Relaxed point defects in ScNi4Ge2 (P42/mnm)

Each is one defect in a periodic cell, named by the atoms that it adds and removes. Nearby atoms may have rearranged, and its site needn't be the most stable one. Unless it was free, the lattice is the bulk crystal's, which may come from another functional.

One interstitial H atom (Ge16HNi32Sc8, net moment 0.6 μB), relaxed in r2SCAN with the lattice free:
57
Lattice="-7.0851 -7.0851 0 -7.0851 7.0851 0 7.0851 0 -7.4026" pbc="T T T"
Sc 0.001 -7.075 -7.393
Ni -1.113 -4.166 -7.392
Ni 1.117 -2.926 -7.392
Sc 0.002 -0.017 -7.393
Ge -1.589 -5.572 -5.554
Sc -3.547 -3.538 -5.558
Ni -0.608 -2.343 -5.577
Ge -5.54 -1.557 -5.556
Ge 1.593 -1.52 -5.554
Ni -2.446 -0.613 -5.573
Ni 4.627 -0.647 -5.56
Ni -4.635 0.606 -5.573
Ni 2.462 0.64 -5.56
Ge -1.541 1.55 -5.556
Ni -6.473 2.336 -5.577
Ni 0.625 2.436 -5.556
Sc -3.534 3.532 -5.558
Ni -0.621 4.642 -5.556
H 0.002 -3.546 -4.63
Ni -2.931 -5.994 -3.687
Ge -5.094 -5.089 -3.704
Ni -1.201 -4.156 -3.683
Ni -5.98 -2.923 -3.704
Ge -2.024 -1.955 -3.706
Ni -4.184 -1.086 -3.7
Sc -7.091 -0.01 -3.702
Sc 0.01 0.003 -3.702
Ni -2.897 1.079 -3.7
Ge -5.057 1.948 -3.706
Ni -1.101 2.916 -3.704
Ni -5.88 4.149 -3.683
Ge -1.987 5.082 -3.704
Ni -4.15 5.987 -3.687
Ni -6.46 -4.644 -1.851
Sc -3.527 -3.545 -1.867
Ni -7.706 -2.448 -1.851
Ni -9.519 -0.629 -1.852
Ni -11.732 0.622 -1.852
Ni -6.463 2.424 -1.868
Sc -3.554 3.539 -1.867
Ni -7.703 4.654 -1.868
Ge -5.541 -1.564 -1.849
Ni -2.43 -0.612 -1.84
Ni -4.651 0.605 -1.84
Ge -8.623 1.532 -1.845
Ge -1.54 1.557 -1.849
Ge -5.543 5.546 -1.845
Ge -5.076 -5.086 -0.013
Ge -9.09 -2.006 -0.013
Ni -11.251 -1.11 -0.005
Ni -4.149 -1.114 -0.018
Ni -10 1.103 -0.005
Ni -2.932 1.107 -0.018
Ge -5.101 1.997 -0.009
Ni -8.181 2.916 -0.006
Ni -5.986 4.162 -0.006
Ge -9.065 5.081 -0.009

One interstitial O atom (Ge24Ni48OSc12), relaxed in r2SCAN with the lattice free:
85
Lattice="-7.0791 -7.0492 0 -7.1121 7.0821 0 0 0 -11.1309" pbc="T T T"
Ni -8.2 -4.165 -11.128
Sc -7.123 0.005 -11.127
Ni -2.941 1.055 -11.13
Ni -8.222 2.949 -11.099
Ni -5.97 4.147 -11.115
Ni -6.47 -4.61 -9.276
Sc -3.56 -3.542 -9.276
Ni -7.743 -2.444 -9.276
Ge -12.349 -1.584 -9.276
Ge -5.571 -1.566 -9.276
Ni -2.619 -0.663 -9.276
Ni -9.548 -0.629 -9.276
Ni -4.722 0.614 -9.276
Ni -11.601 0.728 -9.276
Ge -8.688 1.541 -9.276
Ge -1.608 1.549 -9.276
Ni -6.511 2.44 -9.276
Sc -3.537 3.45 -9.276
Ni -7.79 4.67 -9.276
O -6.925 6.424 -9.276
Ni -8.222 2.949 -7.453
Ge -5.11 -5.084 -7.411
Ni -8.2 -4.165 -7.424
Ni -6.019 -2.918 -7.41
Ge -9.101 -1.993 -7.415
Ge -2.082 -1.995 -7.393
Ni -4.23 -1.096 -7.397
Sc -7.123 0.005 -7.425
Sc -0.029 -0.014 -7.374
Ni -10.023 1.137 -7.381
Ni -2.941 1.055 -7.422
Ge -5.111 1.968 -7.421
Ni -5.97 4.147 -7.436
Ni -11.247 -1.036 -7.349
Ni -6.494 -4.647 -5.562
Ni -7.736 -2.438 -5.568
Ge -5.576 -1.549 -5.551
Ni -9.53 -0.594 -5.552
Ni -4.675 0.617 -5.551
Ge -8.642 1.585 -5.567
Ge -1.604 1.558 -5.556
Ni -6.477 2.459 -5.582
Sc -3.587 3.547 -5.564
Ni -7.748 4.647 -5.598
Ge -5.586 5.518 -5.562
Sc -3.578 -3.553 -5.543
Ni -2.459 -0.622 -5.534
Ni -11.764 0.639 -5.544
Ge -5.114 -5.079 -3.711
Ni -8.216 -4.137 -3.711
Ni -6.017 -2.921 -3.711
Ge -9.097 -1.973 -3.711
Ni -11.271 -1.085 -3.711
Ni -4.18 -1.118 -3.711
Sc -7.114 0.019 -3.711
Sc -0.038 -0.002 -3.711
Ni -10.031 1.129 -3.711
Ni -2.972 1.109 -3.711
Ge -5.133 2.005 -3.711
Ni -8.194 2.924 -3.711
Ni -6.028 4.168 -3.711
Ge -9.109 5.064 -3.711
Ni -6.494 -4.647 -1.859
Sc -3.578 -3.553 -1.878
Ni -7.736 -2.438 -1.853
Ge -5.576 -1.549 -1.87
Ni -9.53 -0.594 -1.869
Ni -2.459 -0.622 -1.887
Ni -11.764 0.639 -1.877
Ni -4.675 0.617 -1.87
Ge -8.642 1.585 -1.854
Ge -1.604 1.558 -1.865
Sc -3.587 3.547 -1.857
Ge -5.586 5.518 -1.86
Ni -6.477 2.459 -1.839
Ni -7.748 4.647 -1.823
Ni -11.247 -1.036 -0.072
Ge -5.11 -5.084 -0.01
Ni -6.019 -2.918 -0.011
Ge -9.101 -1.993 -0.006
Ge -2.082 -1.995 -0.028
Ni -4.23 -1.096 -0.025
Sc -0.029 -0.014 -0.047
Ni -10.023 1.137 -0.04
Ge -5.111 1.968 0

One interstitial F atom (FGe24Ni48Sc12), relaxed in r2SCAN with the lattice free:
85
Lattice="-7.0455 -7.0455 0 -7.0922 7.0923 0 0 0 -11.1732" pbc="T T T"
Sc -7.088 0.002 -11.165
Ni -6.401 -4.485 -9.318
Ni -7.708 -2.414 -9.318
Ge -5.526 -1.56 -9.318
Ni -2.602 -0.685 -9.318
Ni -9.503 -0.619 -9.318
Ni -4.672 0.622 -9.318
Ni -11.572 0.688 -9.318
Ge -8.65 1.564 -9.318
Ge -1.669 1.629 -9.318
Ni -6.467 2.417 -9.318
Sc -10.634 3.548 -9.318
Sc -3.564 3.523 -9.318
Ni -7.774 4.486 -9.318
Ge -5.458 5.417 -9.318
F -7.108 7.067 -9.318
Ni -8.142 -4.168 -7.457
Ge -9.083 -1.994 -7.457
Ni -11.257 -1.053 -7.457
Sc -7.088 0.002 -7.471
Ni -2.918 1.056 -7.457
Ge -12.17 2.011 -7.455
Ge -5.092 1.997 -7.457
Ni -6.033 4.171 -7.457
Ge -9.097 5.084 -7.455
Ni -5.98 -2.901 -7.43
Ni -4.185 -1.106 -7.43
Ni -9.99 1.109 -7.43
Ni -8.195 2.904 -7.43
Sc -0.02 -0.021 -7.246
Ni -6.451 -4.647 -5.585
Ni -7.709 -2.442 -5.602
Ge -5.544 -1.542 -5.577
Ni -9.531 -0.621 -5.602
Ni -2.44 -0.635 -5.585
Ni -11.736 0.638 -5.585
Ni -4.644 0.623 -5.602
Ge -8.631 1.545 -5.576
Ge -1.597 1.557 -5.573
Ni -6.466 2.445 -5.602
Sc -10.633 3.547 -5.591
Sc -3.565 3.525 -5.58
Ni -7.724 4.65 -5.585
Ge -5.533 5.493 -5.574
Ni -8.172 -4.136 -3.731
Ni -5.988 -2.915 -3.731
Ge -9.064 -1.975 -3.731
Ni -11.226 -1.083 -3.731
Ni -4.171 -1.098 -3.731
Sc -7.088 0.001 -3.731
Ni -10.004 1.101 -3.731
Ni -2.95 1.086 -3.731
Ge -12.164 2.017 -3.731
Ge -5.112 1.978 -3.731
Ni -8.187 2.918 -3.731
Ni -6.003 4.14 -3.731
Ge -9.103 5.078 -3.731
Sc -7.111 7.071 -3.731
Ni -6.451 -4.647 -1.878
Ni -7.709 -2.442 -1.861
Ge -5.544 -1.542 -1.886
Ni -9.531 -0.621 -1.861
Ni -2.44 -0.635 -1.878
Ni -11.736 0.638 -1.878
Ni -4.644 0.623 -1.861
Ge -8.631 1.545 -1.886
Ge -1.597 1.557 -1.889
Ni -6.466 2.445 -1.861
Sc -10.633 3.547 -1.872
Sc -3.565 3.525 -1.883
Ni -7.724 4.65 -1.878
Ge -5.533 5.493 -1.889
Sc -0.02 -0.021 -0.216
Ni -8.142 -4.168 -0.005
Ni -5.98 -2.901 -0.033
Ge -9.083 -1.994 -0.006
Ni -11.257 -1.053 -0.005
Ni -4.185 -1.106 -0.033
Ni -9.99 1.109 -0.033
Ni -2.918 1.056 -0.005
Ge -12.17 2.011 -0.008
Ge -5.092 1.997 -0.006
Ni -8.195 2.904 -0.033
Ni -6.033 4.171 -0.005
Ge -9.097 5.084 -0.008

One interstitial B atom (BGe24Ni48Sc12), relaxed in r2SCAN with the lattice free:
85
Lattice="-7.057 -7.0934 0 -7.1271 7.1633 0 0 0 -11.0719" pbc="T T T"
Ni -11.209 -1.022 -10.899
Ni -10.089 1.192 -10.917
Ni -6.519 -4.523 -9.24
Sc -10.578 -3.493 -9.24
Sc -3.595 -3.519 -9.24
Ni -7.654 -2.478 -9.24
Ge -5.549 -1.48 -9.24
Ni -2.454 -0.603 -9.24
Ni -8.945 -0.514 -9.24
B -10.646 0.113 -9.24
Ni -12.373 0.667 -9.24
Ni -4.663 0.689 -9.24
Ge -1.563 1.565 -9.24
Ge -8.519 1.794 -9.24
Ni -6.385 2.625 -9.24
Ni -7.859 4.626 -9.24
Ge -5.727 5.452 -9.24
Ni -11.209 -1.022 -7.581
Ni -10.089 1.192 -7.563
Ge -5.146 -5.038 -7.378
Ni -8.189 -4.135 -7.373
Ni -5.986 -2.87 -7.372
Ge -9.032 -1.967 -7.379
Ge -2.034 -1.983 -7.379
Ni -4.18 -1.048 -7.397
Ni -2.935 1.135 -7.398
Ge -5.083 2.068 -7.379
Sc -0.064 -0.009 -7.331
Sc -7.055 0.094 -7.337
Ni -8.244 3.028 -7.308
Ni -5.994 4.222 -7.307
Ge -12.578 -1.428 -5.573
Ni -9.571 -0.575 -5.577
Ni -11.731 0.735 -5.576
Ge -8.715 1.587 -5.568
Ni -6.476 -4.624 -5.509
Sc -10.64 -3.476 -5.541
Sc -3.531 -3.532 -5.541
Ni -7.7 -2.38 -5.511
Ge -5.519 -1.517 -5.532
Ni -2.441 -0.582 -5.543
Ni -4.674 0.668 -5.543
Ge -1.597 1.604 -5.531
Ni -6.519 2.482 -5.535
Ni -7.721 4.769 -5.535
Sc -7.056 -7.064 -3.704
Ni -8.212 -4.094 -3.704
Ni -5.964 -2.91 -3.704
Ge -1.983 -1.979 -3.704
Ge -9.118 -1.916 -3.704
Ni -4.148 -1.07 -3.704
Ni -11.27 -1.011 -3.704
Sc -7.115 0.056 -3.704
Ni -10.031 1.17 -3.704
Ni -2.968 1.156 -3.704
Ge -12.184 2.075 -3.704
Ge -5.131 2.066 -3.704
Ni -8.228 2.996 -3.704
Ni -6.012 4.256 -3.704
Ni -6.476 -4.624 -1.899
Sc -10.64 -3.476 -1.867
Sc -3.531 -3.532 -1.867
Ni -7.7 -2.38 -1.897
Ge -5.519 -1.517 -1.877
Ni -2.441 -0.582 -1.865
Ni -4.674 0.668 -1.865
Ge -1.597 1.604 -1.877
Ni -6.519 2.482 -1.874
Ni -7.721 4.769 -1.873
Ge -12.578 -1.428 -1.836
Ni -9.571 -0.575 -1.831
Ni -11.731 0.735 -1.832
Ge -8.715 1.587 -1.84
Sc -0.064 -0.009 -0.077
Sc -7.055 0.094 -0.072
Ni -8.244 3.028 -0.1
Ni -5.994 4.222 -0.101
Ge -5.146 -5.038 -0.031
Ni -8.189 -4.135 -0.035
Ni -5.986 -2.87 -0.036
Ge -9.032 -1.967 -0.029
Ge -2.034 -1.983 -0.029
Ni -4.18 -1.048 -0.012
Ni -2.935 1.135 -0.011
Ge -5.083 2.068 -0.029

One interstitial N atom (Ge24NNi48Sc12), relaxed in r2SCAN with the lattice free:
85
Lattice="-7.0822 -7.0428 0 -7.0877 7.0483 0 0 0 -11.1575" pbc="T T T"
Ge -5.079 1.993 -11.151
Ge -9.056 5.077 -11.153
Ni -8.167 -4.172 -11.142
Ni -5.991 -2.912 -11.126
Ge -9.046 -1.994 -11.143
Ni -11.222 -1.117 -11.137
Sc -7.066 0.003 -11.146
Ni -9.96 1.077 -11.146
Ni -6.442 -4.771 -9.288
Sc -10.644 -3.464 -9.288
Ni -7.676 -2.472 -9.288
Ge -5.513 -1.527 -9.288
Ni -9.471 -0.622 -9.288
Ni -2.484 -0.642 -9.288
N -13.536 0.283 -9.288
Ni -4.621 0.635 -9.288
Ni -11.642 0.663 -9.288
Ge -8.604 1.559 -9.288
Ge -1.679 1.578 -9.288
Ni -6.435 2.432 -9.288
Sc -10.604 3.54 -9.288
Ni -7.745 4.531 -9.288
Ge -5.554 5.459 -9.288
Ni -5.991 -2.912 -7.45
Sc -7.066 -7.011 -7.359
Ni -8.167 -4.172 -7.434
Ge -9.046 -1.994 -7.433
Ni -11.222 -1.117 -7.439
Ni -4.16 -1.109 -7.416
Sc -7.066 0.003 -7.43
Ni -9.96 1.077 -7.43
Ni -2.918 1.074 -7.398
Ge -5.079 1.993 -7.425
Ge -12.078 2.056 -7.374
Ni -8.164 2.898 -7.406
Ni -6.002 4.161 -7.413
Ge -9.056 5.077 -7.423
Ni -6.447 -4.633 -5.562
Sc -10.619 -3.518 -5.566
Ni -7.7 -2.447 -5.571
Ge -5.532 -1.562 -5.574
Ge -12.591 -1.539 -5.563
Ni -9.516 -0.635 -5.574
Ni -2.441 -0.618 -5.561
Ni -11.703 0.621 -5.573
Ni -4.642 0.611 -5.571
Ge -8.614 1.529 -5.561
Ni -6.448 2.434 -5.569
Ni -7.693 4.63 -5.553
Ge -8.634 -5.488 -5.549
Sc -10.568 3.556 -5.53
Ni -8.172 -4.14 -3.709
Ni -5.979 -2.907 -3.709
Ge -9.06 -1.982 -3.709
Ge -1.969 -1.959 -3.709
Ni -11.226 -1.099 -3.709
Ni -4.164 -1.102 -3.709
Sc -14.139 0.014 -3.709
Sc -7.068 -0.014 -3.709
Ni -9.981 1.087 -3.709
Ni -2.926 1.096 -3.709
Ge -12.143 1.989 -3.709
Ge -5.091 1.97 -3.709
Ni -8.171 2.905 -3.709
Ni -5.967 4.14 -3.709
Ge -8.634 -5.488 -1.869
Ni -6.447 -4.633 -1.856
Sc -10.619 -3.518 -1.853
Ge -12.591 -1.539 -1.855
Ni -2.441 -0.618 -1.857
Ge -8.614 1.529 -1.857
Sc -10.568 3.556 -1.889
Ni -7.693 4.63 -1.865
Ni -7.7 -2.447 -1.847
Ge -5.532 -1.562 -1.845
Ni -9.516 -0.635 -1.845
Ni -11.703 0.621 -1.845
Ni -4.642 0.611 -1.847
Ni -6.448 2.434 -1.849
Sc -7.066 -7.011 -0.06
Ni -4.16 -1.109 -0.002
Ni -2.918 1.074 -0.02
Ge -12.078 2.056 -0.044
Ni -8.164 2.898 -0.012
Ni -6.002 4.161 -0.005
